Relaxed surfaces of CuVMo3S8 (P21/c)

Miller indices refer to the conventional cell with roughly a = 12.8 Å, b = 5.5 Å, c = 13.4 Å, beta = 103.9°. A slab's termination, or an adsorbate's site, needn't be the most stable one. Unless it was free, the lattice is the bulk crystal's, which may come from another functional.

A (001) slab (4 Cu, 12 Mo, 32 S and 4 V atoms), relaxed in r2SCAN:
52
Lattice="5.5455 0 0 0 12.8166 0 0 0 26.6328" pbc="T T F"
Cu 3.695 0.062 7.471
S 4.608 4.826 8.533
S 1.837 6.407 8.531
S 4.609 7.999 8.525
S 1.847 9.6 8.508
S 4.628 11.191 8.539
S 1.801 0.064 8.579
S 4.687 1.664 8.595
S 1.829 3.188 8.591
V 3.709 0.019 10.088
V 0.945 1.634 10.109
Mo 3.693 3.257 10.098
Mo 0.898 4.831 10.088
Mo 3.688 6.417 10.084
Mo 0.915 8.017 10.069
Mo 3.669 9.586 10.068
Mo 0.944 11.185 10.061
S 4.586 1.586 11.588
S 1.847 3.248 11.643
S 4.613 4.838 11.648
S 1.835 6.429 11.627
S 4.613 8.017 11.623
S 1.841 9.604 11.624
S 4.607 11.248 11.562
S 1.902 12.801 11.575
Cu 0.907 1.567 12.886
Cu 4.639 11.25 13.747
S 3.705 3.213 15.008
S 0.932 4.799 15.009
S 3.711 6.388 15.005
S 0.932 7.978 14.985
S 3.698 9.569 14.989
S 0.959 11.23 15.045
S 3.643 0.016 15.057
S 0.939 1.568 15.071
Mo 1.858 6.399 16.549
Mo 4.648 7.985 16.545
Mo 1.853 9.559 16.535
V 4.6 11.182 16.524
V 1.836 12.797 16.544
Mo 4.601 1.631 16.571
Mo 1.877 3.23 16.564
Mo 4.631 4.8 16.564
S 3.716 9.628 18.041
S 0.858 11.152 18.037
S 0.918 1.625 18.094
S 3.699 3.217 18.124
S 0.936 4.818 18.107
S 3.708 6.41 18.102
S 0.937 7.991 18.1
S 3.744 12.753 18.054
Cu 1.851 12.755 19.162

A (111) slab (12 Cu, 36 Mo, 96 S and 12 V atoms), relaxed in r2SCAN:
156
Lattice="13.9649 0 0 -0.7501 14.4051 0 0 0 28.135" pbc="T T F"
S 11.274 7.604 6.526
S 8.132 0.07 6.924
S 0.91 1.365 7.283
S 3.551 12.549 7.308
S -0.149 5.305 7.552
S 5.59 8.018 7.581
Mo 9.519 7.027 7.774
S 11.713 12.564 7.754
Mo 5.382 13.876 7.985
Cu 0.836 3.399 8.15
S 8.34 5.074 8.107
V 4.051 6.614 8.3
S 4.249 0.841 8.522
S 6.295 11.782 8.479
Mo -0.596 14.07 8.463
S 2.937 4.668 8.563
Mo 11.789 6.474 8.599
S 0.727 11.919 8.802
S -0.106 7.914 8.851
Mo 7.906 13.425 8.949
Cu 4.271 9.096 9.13
Mo 6.417 6.348 9.218
S 11.262 4.31 9.253
S 12.432 0.776 9.415
V 2.661 13.146 9.385
V 1 5.92 9.489
S 9.184 11.457 9.456
S 8.446 7.821 9.665
S 5.863 4.119 9.769
Cu 0.025 9.891 9.774
S 7 0.326 9.98
S 2.909 7.43 10.032
Mo 11.01 12.929 9.99
S 3.682 11.095 10.057
S 1.563 0.018 10.35
Mo 9.488 5.632 10.274
S 0.357 3.81 10.412
Cu 3.511 1.293 10.55
S 12.115 10.882 10.622
Mo 5.569 12.532 10.628
Mo 4.063 5.36 10.737
S 11.318 7.145 10.769
S 9.149 14.15 10.881
S 8.758 3.475 10.997
V 0.026 12.297 11.117
Mo 12.428 5.037 11.272
S 6.658 10.482 11.252
S 5.83 6.891 11.373
S 3.685 13.772 11.45
S 3.26 3.233 11.551
S 0.337 6.487 11.669
Mo 8.481 11.974 11.743
S 1.081 10.265 11.794
Mo 6.942 4.778 11.881
S 12.181 13.51 12.03
S 11.708 2.9 12.125
S 9.572 9.923 12.334
Mo 2.972 11.652 12.307
V 1.433 4.477 12.406
S 8.776 6.225 12.464
S 6.215 2.615 12.664
S 6.653 13.232 12.664
Cu 12.859 1.092 12.924
S 3.283 5.907 12.947
S 4.07 9.615 12.899
Mo 11.368 11.406 12.872
Mo 9.852 4.158 13.038
S 1.105 12.959 13.097
S 0.751 2.375 13.214
Mo 5.895 11.096 13.444
S 11.775 5.542 13.526
S 12.557 9.41 13.499
Mo 4.386 3.86 13.6
Cu 1.369 6.909 13.654
S 9.148 2.008 13.822
S 9.562 12.699 13.761
S 7.009 9.052 14.035
V 0.37 10.858 13.982
S 6.206 5.353 14.1
V 12.844 3.547 14.153
S 4.066 12.397 14.313
S 3.653 1.706 14.374
Cu 11.846 7.496 14.481
Mo 8.829 10.545 14.535
S 0.658 4.995 14.636
S 1.439 8.863 14.609
Mo 7.32 3.31 14.691
S 12.464 12.031 14.921
S 12.11 1.446 15.038
Mo 3.363 10.247 15.097
S 9.145 4.79 15.236
S 9.932 8.498 15.188
Cu 0.355 13.313 15.211
Mo 1.847 2.999 15.263
S 6.562 1.174 15.471
S 7 11.79 15.472
S 4.439 8.181 15.671
V 11.781 9.928 15.729
Mo 10.243 2.753 15.828
S 3.642 4.482 15.801
S 1.507 11.505 16.01
S 1.034 0.895 16.105
S 12.134 4.14 16.341
Mo 6.273 9.627 16.254
Mo 4.734 2.431 16.392
S 12.878 7.919 16.466
S 9.954 11.172 16.584
S 9.53 0.633 16.685
S 7.385 7.514 16.762
S 6.556 3.924 16.883
Mo 0.787 9.368 16.863
V 13.189 2.109 17.018
S 4.457 10.93 17.138
S 4.066 0.255 17.254
S 1.897 7.261 17.366
Mo 9.152 9.046 17.398
Mo 7.646 1.873 17.507
S 1.1 3.523 17.513
Cu 9.703 13.112 17.585
S 12.858 10.595 17.723
S 11.652 14.388 17.785
Mo 3.727 8.773 17.861
Mo 2.204 1.476 18.145
S 9.533 3.31 18.078
S 10.306 6.975 18.103
S 6.215 14.079 18.155
Cu 13.19 4.514 18.361
S 7.352 10.286 18.366
S 4.769 6.584 18.47
V 12.215 8.485 18.646
S 4.03 2.948 18.679
S 0.783 13.629 18.72
V 10.554 1.259 18.75
Mo 6.797 8.057 18.917
S 1.953 10.095 18.882
Cu 8.944 5.309 19.006
Mo 5.308 0.98 19.186
S 12.487 2.486 19.333
S 13.321 6.491 19.284
Mo 1.426 7.931 19.536
S 10.278 9.737 19.572
S 8.966 13.564 19.613
Mo 13.81 0.335 19.672
S 6.92 2.623 19.656
V 9.164 7.792 19.835
S 4.875 9.331 20.028
Cu 12.379 11.006 19.985
Mo 7.833 0.529 20.15
S 1.501 1.841 20.381
Mo 3.696 7.378 20.361
S 7.625 6.388 20.554
S 13.364 9.1 20.583
S 9.664 1.856 20.827
S 12.305 13.04 20.852
S 5.082 14.335 21.211
S 1.94 6.801 21.609

A (21-2) slab (12 Cu, 36 Mo, 96 S and 12 V atoms), relaxed in r2SCAN with the first 56 atoms held:
156
Lattice="16.0974 0 0 -7.6433 15.128 0 0 0 25.9883" pbc="T T F"
S 7.654 1.159 11.061
S 11.302 2.344 11.134
S 3.776 8.742 11.072
S 7.493 9.872 11.156
Mo 5.461 2.085 11.42
S 2.341 4.61 11.428
V 1.621 9.614 11.425
S -1.546 12.122 11.465
S -0.451 1.81 11.659
Mo 12.519 4.337 11.731
S -4.216 9.386 11.677
Mo 8.752 11.833 11.727
Cu 11.288 0.236 12.033
S 6.711 4.062 12.012
S 2.816 11.567 11.961
S 6.568 12.828 12.034
S 10.324 5.231 12.089
Mo 0.649 12.546 12.329
Cu 0.582 3.71 12.364
Mo 4.525 4.991 12.397
S 1.411 7.42 12.356
S -2.484 15.039 12.41
Mo 11.573 7.206 12.638
S -5.16 12.286 12.625
S -1.411 4.777 12.679
Cu -0.582 8.487 12.671
Mo 7.805 14.779 12.706
S 5.773 6.966 12.946
S 9.387 8.136 13.022
Cu 4.809 11.962 13.002
S 1.886 14.497 13.001
S 13.281 0.63 13.073
Mo 7.346 0.364 13.307
Mo 3.578 7.86 13.303
S 4.216 2.811 13.358
S 0.451 10.387 13.376
S 1.546 0.075 13.57
V 14.476 2.583 13.609
S -2.341 7.587 13.607
Mo 10.636 10.112 13.615
S 8.605 2.325 13.879
S 4.795 9.853 13.9
S 12.321 3.455 13.963
S 8.443 11.038 13.973
V 2.606 10.805 14.219
Mo 6.409 3.238 14.255
S 3.266 5.708 14.31
S -0.568 13.29 14.271
S 0.568 2.972 14.535
S -3.266 10.555 14.497
V -2.606 5.458 14.587
Mo -6.409 13.025 14.551
S 7.654 5.225 14.833
S 3.776 12.807 14.843
S 11.302 6.41 14.906
S 7.493 13.938 14.927
S -0.312 8.611 6.808
S -4.214 14.574 6.899
S 11.618 2.093 6.964
S 4.138 13.552 7.137
S 6.618 9.021 7.271
S -0.348 12.409 7.296
Cu -5.984 13.561 7.705
S 11.84 5.322 7.924
S 8.103 12.706 7.888
Mo -2.454 13.296 7.948
S 1.598 3.494 8.025
Mo 12.427 0.285 8.079
S 3.057 7.559 8.108
V 1.831 5.697 8.187
S 6.596 0.039 8.267
Mo 8.408 8.117 8.36
Cu 3.657 11.768 8.441
Mo 0.826 8.42 8.573
S 14.621 0.512 8.705
Mo 4.411 0.735 8.735
Cu 5.43 7.689 8.654
S 10.725 8.204 8.69
S -2.703 11.144 8.761
Mo 11.556 3.246 8.922
Mo 7.846 10.457 9.012
S 5.556 2.845 9.075
Cu -0.254 4.166 9.15
S 1.876 10.534 9.109
S 9.394 4.046 9.271
S 5.672 11.554 9.363
Mo 3.452 3.876 9.533
Mo -0.371 11.46 9.482
S 0.286 6.347 9.639
S 9.996 11.101 9.736
S 13.805 3.506 9.801
Mo 10.57 6.026 9.826
V 6.824 13.512 9.822
S -3.544 13.877 9.926
S 4.77 5.856 10.047
S 0.92 13.374 10.089
S 4.619 14.498 10.201
S 8.314 6.974 10.322
S -0.556 9.229 10.401
S 3.19 1.673 10.542
V 2.61 6.746 10.48
Mo -1.258 14.311 10.512
S 12.773 6.495 10.695
S 8.94 14.008 10.699
V 13.468 1.382 10.766
Mo 9.683 8.958 10.806
S 6.131 1.068 15.243
Mo 5.442 6.123 15.168
S 2.332 8.656 15.186
V 1.627 13.676 15.206
Mo 0.281 0.775 15.478
S -0.386 5.899 15.503
Mo -3.529 8.43 15.511
S -4.189 13.51 15.465
S 10.507 0.505 15.736
S 14.193 1.813 15.82
Cu 11.32 4.312 15.828
S 6.787 8.075 15.88
S 10.399 9.391 15.925
S -1.197 8.859 16.018
Mo 8.285 1.577 16.142
S 1.333 11.495 16.118
S 2.512 1.266 16.201
S 5.088 3.955 16.192
Mo 4.494 9.03 16.155
Mo -4.371 11.325 16.388
Mo -0.593 3.71 16.518
Cu -0.664 12.624 16.555
S 9.517 3.547 16.774
Cu 12.366 1.16 16.913
S 13.345 4.797 16.941
S 5.606 10.94 16.919
S 9.553 12.235 16.884
Mo 7.202 4.542 16.993
Mo 3.487 11.859 17.014
S 4.215 6.798 17.203
V -1.66 6.896 17.153
Mo -5.502 14.36 17.299
S 0.474 14.526 17.303
S 1.602 3.975 17.381
S -2.361 11.551 17.654
S 8.369 15.03 17.673
Mo 6.464 6.783 17.766
S -3.72 7.758 17.827
V 2.7 14.79 17.86
S 7.063 2.324 17.994
V -2.079 9.277 17.971
Mo 1.289 1.751 18.14
S 3.109 9.688 18.064
Cu 1.098 8.878 18.18
S -0.808 2.736 18.68
S 11.51 1.061 18.945
S -0.63 7.898 19.037
S 3.156 12.93 18.96
S 7.789 5.579 19.096
S 2.723 0.314 19.306

A (011) slab (12 Cu, 36 Mo, 96 S and 12 V atoms), relaxed in r2SCAN with the first 67 atoms held:
156
Lattice="12.8166 0 0 -3.2167 14.0614 0 0 0 29.9011" pbc="T T F"
S 4.817 4.025 11.591
S 7.993 4.026 11.588
Mo 3.232 2.233 11.847
Mo 6.406 2.231 11.824
Mo 9.573 2.237 11.792
V -0.013 2.269 11.815
S 8.033 10.635 12.386
S -1.65 10.665 12.383
S 1.613 10.713 12.433
S 4.796 10.696 12.419
S 3.215 0.082 12.912
S 6.391 0.081 12.915
S 9.584 0.1 12.907
S 0.025 0.166 12.868
Cu -0.048 4.806 12.927
Cu 8.039 12.635 13.269
Mo 4.798 8.54 13.506
Mo 7.965 8.521 13.533
V -1.622 8.56 13.54
Mo 1.624 8.558 13.491
S 6.379 6.737 13.744
S 3.196 6.759 13.747
S 9.641 6.806 13.744
S -0.041 6.825 13.768
S -0.042 2.881 14.138
S 6.404 2.928 14.135
S 9.641 2.863 14.114
S 3.221 2.951 14.138
V 11.222 1.127 14.343
Mo 1.635 1.167 14.35
Mo 4.802 1.148 14.376
Mo 7.976 1.129 14.391
Cu -1.656 11.113 14.613
Cu 9.648 4.881 14.956
S 9.575 9.521 15.014
S 0.016 9.587 14.976
S 3.208 9.607 14.967
S 6.385 9.605 14.97
S 4.77 13.036 15.449
S -1.649 13.113 15.496
S 1.587 13.053 15.463
S 8.033 13.084 15.499
Mo 6.368 7.455 16.035
V 9.613 7.418 16.067
Mo 0.027 7.45 16.09
Mo 3.194 7.456 16.059
S 1.607 5.661 16.295
S 4.783 5.662 16.292
S 7.976 5.669 16.312
S 11.233 5.687 16.386
S 11.183 1.814 16.592
S 1.624 1.831 16.667
S 4.817 1.838 16.687
S 7.993 1.839 16.684
Mo 3.232 0.046 16.943
Mo 6.406 0.044 16.92
Mo 9.573 0.05 16.888
V -0.013 0.082 16.912
S 8.033 8.448 17.482
S -1.65 8.478 17.479
S 1.613 8.526 17.529
S 4.796 8.508 17.515
Cu -0.048 2.619 18.023
S -0.001 11.956 18.008
S 3.175 11.955 18.012
S 6.367 11.974 18.003
S 9.625 12.04 17.964
S 3.195 11.619 6.838
S 8.069 12.722 7.165
S -0.016 2.384 7.722
S 3.21 2.263 7.831
S 6.387 2.296 7.848
S 9.639 2.369 7.758
Cu 11.235 0.72 8.03
S 0.017 9.115 8.525
S 9.565 9.114 8.496
S 6.369 9.194 8.509
Mo 1.844 10.762 8.536
Mo 4.58 10.81 8.544
Mo 8.021 10.979 8.533
S 3.239 8.887 8.699
S -0.001 5.097 8.807
V -1.662 10.737 8.771
S 9.59 5.089 8.853
S 3.238 5.13 9
S 6.398 5.126 9.072
V 11.216 3.333 9.175
Mo 1.658 3.386 9.187
Mo 4.806 3.355 9.268
Mo 7.965 3.36 9.28
Cu -0.032 7.089 9.732
Cu 9.582 7.114 9.717
S 0.115 11.877 9.826
S 6.297 11.878 9.901
Cu -1.599 13.263 9.883
S 9.536 11.848 10.076
S 3.195 11.875 10.09
S 7.991 1.194 10.328
S 4.805 1.197 10.362
S 1.562 1.296 10.385
S 11.249 1.255 10.359
Mo 0.029 9.686 10.942
Mo 6.375 9.675 10.934
V 9.578 9.65 10.942
Mo 3.207 9.645 10.981
S 1.618 7.844 11.198
S -1.632 7.896 11.232
S 4.823 7.863 11.186
S 7.976 7.893 11.18
S 11.185 4.014 11.447
S 1.616 4.016 11.53
Cu 8.028 10.441 18.418
Mo 7.965 6.332 18.64
Mo 1.626 6.364 18.598
Mo 4.804 6.365 18.574
V 11.191 6.378 18.625
S 6.394 4.546 18.846
S -0.035 4.628 18.907
S 3.199 4.569 18.86
S 9.638 4.612 18.88
S -0.036 0.672 19.243
S 3.188 0.733 19.24
S 6.411 0.741 19.217
S 9.666 0.658 19.205
Mo -1.598 12.999 19.494
Mo 1.59 13.029 19.457
Mo 4.761 13 19.485
V 8.026 12.975 19.472
Cu -1.64 8.869 19.723
Cu 10.132 2.666 19.876
S 0.052 7.396 20.098
S 3.213 7.4 20.074
S 6.392 7.406 20.077
S 9.553 7.342 20.156
S 1.611 10.811 20.5
S 4.734 10.826 20.538
S 7.974 10.716 20.658
S -1.606 10.833 20.663
Mo 3.297 5.268 21.142
Mo 6.363 5.266 21.104
V 9.768 5.259 21.144
Mo -0.034 5.3 21.201
S 4.82 3.501 21.316
S 11.265 3.478 21.536
V 9.489 12.029 21.727
Mo 6.327 11.976 21.817
S 4.755 13.73 21.803
S 7.964 13.695 21.764
S 1.607 13.777 21.768
Mo 0.161 11.966 21.876
Mo 3.128 11.985 21.853
S -1.613 13.611 21.88
S 8.071 4.605 22.458
S 4.827 6.344 22.543
S 1.656 4.555 22.57
S 11.234 6.325 22.562

A (211) slab (12 Cu, 36 Mo, 96 S and 12 V atoms), relaxed in r2SCAN:
156
Lattice="14.4246 0 0 -1.4058 16.8908 0 0 0 25.6885" pbc="T T F"
S 0.179 2.827 6.31
S 6.121 16.098 6.955
S 7.354 7.586 7.124
S 0.379 10.955 7.12
S 12.19 5.102 7.397
S 11.769 13.494 7.377
Mo 14.132 1.07 7.596
S 5.343 3.707 7.592
S 4.419 12.167 7.585
Cu 9.397 7.771 7.832
V 13.444 9.379 7.775
Mo 5.648 14.101 8.108
S 10.846 16.705 8.105
S 11.52 8.198 8.15
Mo 6.559 5.584 8.256
Mo 13.553 3.334 8.431
V 13.075 11.907 8.501
S 4.365 6.458 8.564
Cu 1.622 9.745 8.596
S -0.051 13.896 8.626
S 3.536 14.995 8.582
S 0.561 5.311 8.696
S 7.13 12.339 8.749
Mo 5.85 8.205 8.928
Mo 5.075 16.734 8.955
S 7.962 3.947 9.088
S 11.445 2.699 9.234
Mo 12.978 6.373 9.194
S 11.005 11.183 9.203
Mo 12.28 14.939 9.15
S 3.781 9.519 9.321
S 4.469 1.066 9.381
S 0.658 0.09 9.473
S -0.004 8.392 9.527
V 5.073 11.498 9.713
Cu 1.775 14.134 9.734
Mo 5.843 2.994 9.82
S 10.256 14.116 10.117
S 6.375 15.134 10.058
Mo 12.913 1.031 10.182
S 10.872 5.723 10.156
S 7.191 6.762 10.192
Mo 12.3 9.428 10.245
S 3.715 3.984 10.414
S 3.023 12.372 10.412
S -0.09 2.929 10.604
S -0.692 11.394 10.6
S 6.428 9.75 10.669
S 7.195 1.251 10.762
Mo 5.041 5.947 10.825
V 4.299 14.385 10.786
Cu 7.628 11.845 10.859
Cu 8.382 15.143 10.865
S 10.84 0.263 11.105
S 10.18 8.686 11.068
V 11.604 12.47 11.129
Mo 12.204 3.998 11.171
S 2.939 7.012 11.353
S 12.886 14.488 11.436
S 13.619 5.923 11.476
S 2.258 15.467 11.48
Mo 5.056 0.523 11.69
Mo 4.327 8.95 11.69
S 5.663 12.691 11.704
S 6.413 4.219 11.822
S 9.529 11.714 11.979
V 10.823 15.435 12.047
S 10.098 3.253 12.069
Mo 11.557 6.988 12.086
S 2.958 1.525 12.285
S 2.235 9.947 12.274
S 13.558 0.443 12.42
Cu -0.382 12.771 12.364
S 12.961 8.903 12.486
Mo 4.307 3.48 12.694
S 5.675 7.258 12.743
Mo 3.637 11.849 12.665
S 4.955 15.664 12.659
S 9.476 6.169 12.945
Mo 11.513 1.578 13.024
Mo 10.844 9.947 12.994
S 8.79 14.653 13.03
S 2.19 4.524 13.203
Cu 1.108 0.656 13.324
S 1.593 12.984 13.269
S 12.916 3.48 13.414
S 12.192 11.902 13.403
Mo 3.593 6.439 13.602
S 5.052 10.174 13.619
V 2.922 14.883 13.642
S 5.622 1.713 13.709
S 8.738 9.208 13.866
S 9.488 0.736 13.984
Mo 10.824 4.476 13.999
Mo 10.095 12.903 13.999
S 1.532 7.504 14.212
S 11.487 14.851 14.209
S 12.212 6.415 14.336
S 0.859 15.83 14.253
Mo 2.947 9.428 14.517
V 3.547 0.957 14.559
S 4.971 4.741 14.62
S 4.311 13.164 14.584
Cu 7.522 1.582 14.829
Cu 5.363 15.175 14.824
Mo 10.109 7.48 14.863
S 7.956 12.176 14.926
V 9.446 15.932 14.902
S 8.723 3.677 15.02
S 1.418 2.033 15.088
S 0.816 10.498 15.085
S 12.128 1.055 15.276
S 11.436 9.443 15.275
Mo 2.851 3.999 15.444
S 7.96 6.665 15.497
S 4.279 7.704 15.532
Mo 2.238 12.396 15.506
S 7.37 15.184 15.631
S 3.489 16.202 15.572
Mo 9.307 10.433 15.868
V 10.078 1.929 15.975
Cu 11.97 16.184 15.954
S 0.731 5.034 16.161
S 0.069 13.337 16.216
S 10.681 12.36 16.308
S 11.37 3.908 16.368
S 4.146 2.243 16.485
Mo 2.172 7.054 16.495
S 3.705 10.728 16.455
Mo 1.465 15.379 16.538
S 7.189 9.479 16.601
Mo 8.67 13.584 16.733
Mo 9.301 5.222 16.76
S 8.021 1.088 16.939
S 0.165 8.116 16.992
Cu 13.529 3.682 17.093
S 10.786 6.969 17.124
S 10.209 15.323 17.107
S -0.629 16.422 17.062
V 2.076 1.52 17.187
Mo 1.598 10.093 17.257
Mo 8.592 7.842 17.432
S 3.631 5.229 17.538
S 2.899 13.613 17.584
Mo 8.097 16.217 17.58
V 1.707 4.048 17.914
Cu 5.753 5.656 17.856
S 10.731 1.26 18.104
S 9.808 9.72 18.096
Mo 1.018 12.357 18.093
S 2.961 8.325 18.292
S 1.976 16.824 18.312
S 0.347 2.472 18.568
S 7.797 5.841 18.565
S 7.624 14.22 18.734
S 0.547 10.6 19.379

A (10-1) slab (8 Cu, 24 Mo, 64 S and 8 V atoms), relaxed in r2SCAN:
104
Lattice="5.5455 0 0 0 16.0974 0 0 0 36.3989" pbc="T T F"
S 1.35 14.155 7.627
S 3.683 11.196 7.792
Mo 4.961 13.08 8.25
S 0.924 9.923 8.947
S 1.764 1.637 8.961
Mo 1.592 12.171 9.052
S 4.522 4.345 9.188
Cu 0.932 15.66 9.209
V 3.49 2.771 10.11
Mo 4.611 10.975 10.127
S 3.664 13.24 10.133
S 4.556 0.577 10.157
S 3.713 8.757 10.19
S 1.789 3.892 10.927
V 0.915 1.618 11.136
Mo 1.868 9.915 11.233
S 0.88 12.148 11.235
Cu 3.784 4.94 11.365
S 0.953 7.682 11.406
S 1.788 15.571 11.532
S 4.676 2.829 12.114
S 3.694 11.037 12.314
Mo 4.656 8.855 12.417
Mo 3.687 0.652 12.463
S 3.741 6.638 12.746
S 4.596 14.574 12.846
S 1.807 1.885 13.303
S 0.931 10.029 13.448
Mo 1.839 7.834 13.645
Mo 0.872 15.816 13.771
S 0.869 5.663 14
S 1.828 13.638 14.135
Cu 1.851 3.683 14.524
S 3.697 9.007 14.626
S 4.585 0.983 14.669
V 4.617 6.835 14.956
Mo 3.676 14.886 15.042
S 3.739 4.683 15.28
S 4.604 12.692 15.406
S 0.953 7.991 15.886
S 1.821 0.034 15.959
V 1.84 5.845 16.196
Mo 0.905 13.936 16.335
S 0.924 3.653 16.607
Cu 4.647 9.04 16.725
S 1.832 11.739 16.673
S 3.64 7.031 17.137
S 4.598 15.184 17.245
Mo 4.605 4.866 17.524
Mo 3.66 12.992 17.591
S 3.707 2.669 17.863
S 4.601 10.803 18.03
S 0.945 6.105 18.369
S 1.838 14.239 18.536
Mo 1.886 3.916 18.808
Mo 0.94 12.042 18.875
S 0.948 1.724 19.154
S 1.905 9.877 19.262
S 3.714 5.169 19.726
Cu 0.898 7.869 19.674
S 4.622 13.255 19.791
Mo 4.641 2.972 20.064
V 3.706 11.063 20.203
S 3.724 0.777 20.44
S 4.592 8.918 20.513
S 0.942 4.216 20.993
S 1.806 12.226 21.119
Mo 1.869 2.022 21.357
V 0.929 10.073 21.443
S 0.96 15.926 21.73
S 1.849 7.902 21.773
Cu 3.694 13.226 21.874
S 3.718 3.27 22.264
S 4.676 11.245 22.399
Mo 4.674 1.093 22.628
Mo 3.707 9.074 22.754
S 4.614 6.879 22.951
S 3.738 15.023 23.096
S 0.949 2.335 23.553
S 1.804 10.27 23.653
Mo 1.858 0.158 23.936
Mo 0.89 8.053 23.982
S 1.852 5.871 24.085
S 0.869 14.079 24.285
S 3.758 1.337 24.867
S 4.592 9.227 24.993
Cu 1.762 11.968 25.034
S 4.666 4.76 25.164
Mo 3.678 6.993 25.166
V 4.63 15.29 25.263
S 3.756 13.016 25.472
S 0.99 0.234 26.242
S 1.833 8.151 26.209
S 1.882 3.669 26.266
Mo 0.935 5.933 26.272
V 2.055 14.137 26.288
Cu 4.613 1.248 27.19
S 1.023 12.563 27.21
Mo 3.954 4.737 27.347
S 3.781 15.271 27.438
S 4.621 6.985 27.452
Mo 0.584 3.828 28.149
S 1.863 5.712 28.607
S 4.196 2.753 28.772

A (11-1) slab (12 Cu, 36 Mo, 96 S and 12 V atoms), relaxed in r2SCAN:
156
Lattice="13.9649 0 0 -5.1544 13.4723 0 0 0 29.0655" pbc="T T F"
S 7.064 3.09 6.381
S 0.726 9.952 6.832
S 1.202 4.946 7.224
S -3.206 11.668 7.432
Mo 5.291 3.472 7.671
S 9.51 5.095 7.821
S 1.206 2.016 8.02
Mo -1.288 10.297 7.98
S 5.088 11.971 8.006
V -0.359 3.706 8.08
S -3.218 8.889 8.223
S 4.19 5.357 8.424
Mo 6.71 10.49 8.513
S 9.518 2.246 8.649
Cu -3.875 13.419 8.637
Mo 7.526 3.787 8.672
Cu 10.522 6.808 8.82
S -0.405 12.28 8.837
S 5.12 8.947 8.915
S -1.49 5.481 8.986
Mo 1.24 10.611 9.02
Mo 2.328 3.891 9.07
S 4.184 2.318 9.344
S 8.097 12.299 9.298
V -4.051 10.789 9.487
V 10.617 4.064 9.644
S 6.979 5.781 9.732
S 12.515 2.552 9.817
S -0.406 9.107 9.781
S 2.503 12.465 9.877
Mo 4.322 10.931 10.046
S 8.146 9.353 10.075
S 1.526 5.846 10.264
Cu 10.522 1.41 10.44
Mo 5.189 4.299 10.419
S 6.989 2.686 10.647
S -2.962 12.633 10.58
S 2.51 9.542 10.749
Mo -1.086 11.147 10.828
Mo -0.342 4.456 10.887
S 9.934 6.004 10.912
S 1.513 2.929 11.136
S 5.503 12.796 11.124
V 7.368 11.315 11.338
S -3.013 9.783 11.366
Mo 8.072 4.646 11.577
S 4.417 6.269 11.559
S 9.977 3.19 11.796
S 0.007 13.056 11.815
Cu 11.015 7.698 12.02
S 5.471 9.953 11.96
Mo 1.834 11.508 12.02
S -1.054 6.406 12.123
Cu 7.368 8.659 12.091
Mo 2.593 4.826 12.165
S 8.403 13.176 12.319
S 4.413 3.283 12.453
S 0.005 10.098 12.701
Mo -3.691 11.698 12.655
V 11.057 5.029 12.783
S 7.391 6.581 12.823
S -1.113 3.519 12.973
S 2.912 13.426 12.983
Mo 4.714 11.873 13.219
S 1.854 6.792 13.345
S 8.402 10.334 13.267
Mo 5.492 5.204 13.429
S 2.577 0.135 13.59
Cu 12.824 1.426 13.603
S 7.353 3.675 13.65
S 2.918 10.437 13.876
Mo -0.751 12.06 13.859
Mo 0.029 5.381 14.024
S 10.275 6.939 14.025
S 1.849 3.827 14.228
S 10.963 0.272 14.258
V 7.677 12.25 14.417
S -2.577 10.614 14.481
V 8.491 5.542 14.648
S 4.781 7.178 14.585
S 5.509 0.493 14.838
S 10.36 4.049 14.808
S 5.894 10.854 15.041
Mo 2.175 12.412 15.042
Mo 2.955 5.733 15.206
S -0.714 7.355 15.19
S 0.006 0.645 15.415
Cu 8.499 2.894 15.462
S 4.781 4.185 15.476
Mo -3.288 12.588 15.637
S 0.35 11.001 15.721
Mo 11.455 5.92 15.847
S 7.766 7.459 15.799
S 8.471 0.802 16.092
S -0.708 4.366 16.082
S 8.778 11.212 16.242
V 5.112 12.764 16.282
Mo 5.895 6.094 16.411
S 2.199 7.695 16.365
S 2.945 1.037 16.612
S 7.766 4.617 16.746
S 3.258 11.387 16.942
Mo -0.389 12.967 16.9
Mo 0.37 6.285 17.045
Cu 8.801 9.134 16.974
Cu 5.153 10.095 17.046
S 10.698 7.84 17.105
S 11.346 1.131 17.27
S 2.197 4.736 17.251
S -2.213 11.523 17.507
Mo 8.097 13.147 17.489
V 8.801 6.478 17.728
S 5.217 8.009 17.699
S 5.846 1.392 17.93
S 10.666 4.997 17.942
Mo 3.29 6.646 18.238
S 6.234 11.788 18.153
Mo 2.546 13.337 18.179
S -0.306 8.251 18.317
S 0.369 1.634 18.419
S 5.166 5.159 18.485
Mo 2.169 0.021 18.647
Cu 10.801 2.91 18.626
S 0.678 11.946 18.801
Mo -2.118 6.862 19.019
S 8.023 8.44 18.991
S 8.808 1.768 19.248
S -0.299 5.327 19.188
S 2.61 8.686 19.284
S 9.19 12.012 19.333
V 10.706 0.256 19.422
V 6.255 7.004 19.578
S 3.174 2.002 19.721
S 8.072 5.494 19.767
Mo 5.03 0.429 19.996
Mo 0.964 7.182 20.045
S 3.694 12.312 20.079
S 2.609 5.513 20.229
S -2.916 8.846 20.15
Cu 5.647 10.985 20.246
Mo -0.167 0.534 20.394
S 11.805 2.074 20.417
Cu 6.079 4.374 20.429
Mo 9.458 7.303 20.552
S -1.986 12.435 20.642
S 5.422 8.904 20.842
V 7.717 0.615 20.985
S 6.152 2.304 21.045
S 11.081 5.821 21.059
Mo 3.492 7.496 21.086
S 6.659 12.698 21.244
Mo 2.067 0.848 21.394
S 5.41 6.125 21.633
S 1.002 12.846 21.842
S 1.478 7.84 22.233
S 0.295 1.23 22.685
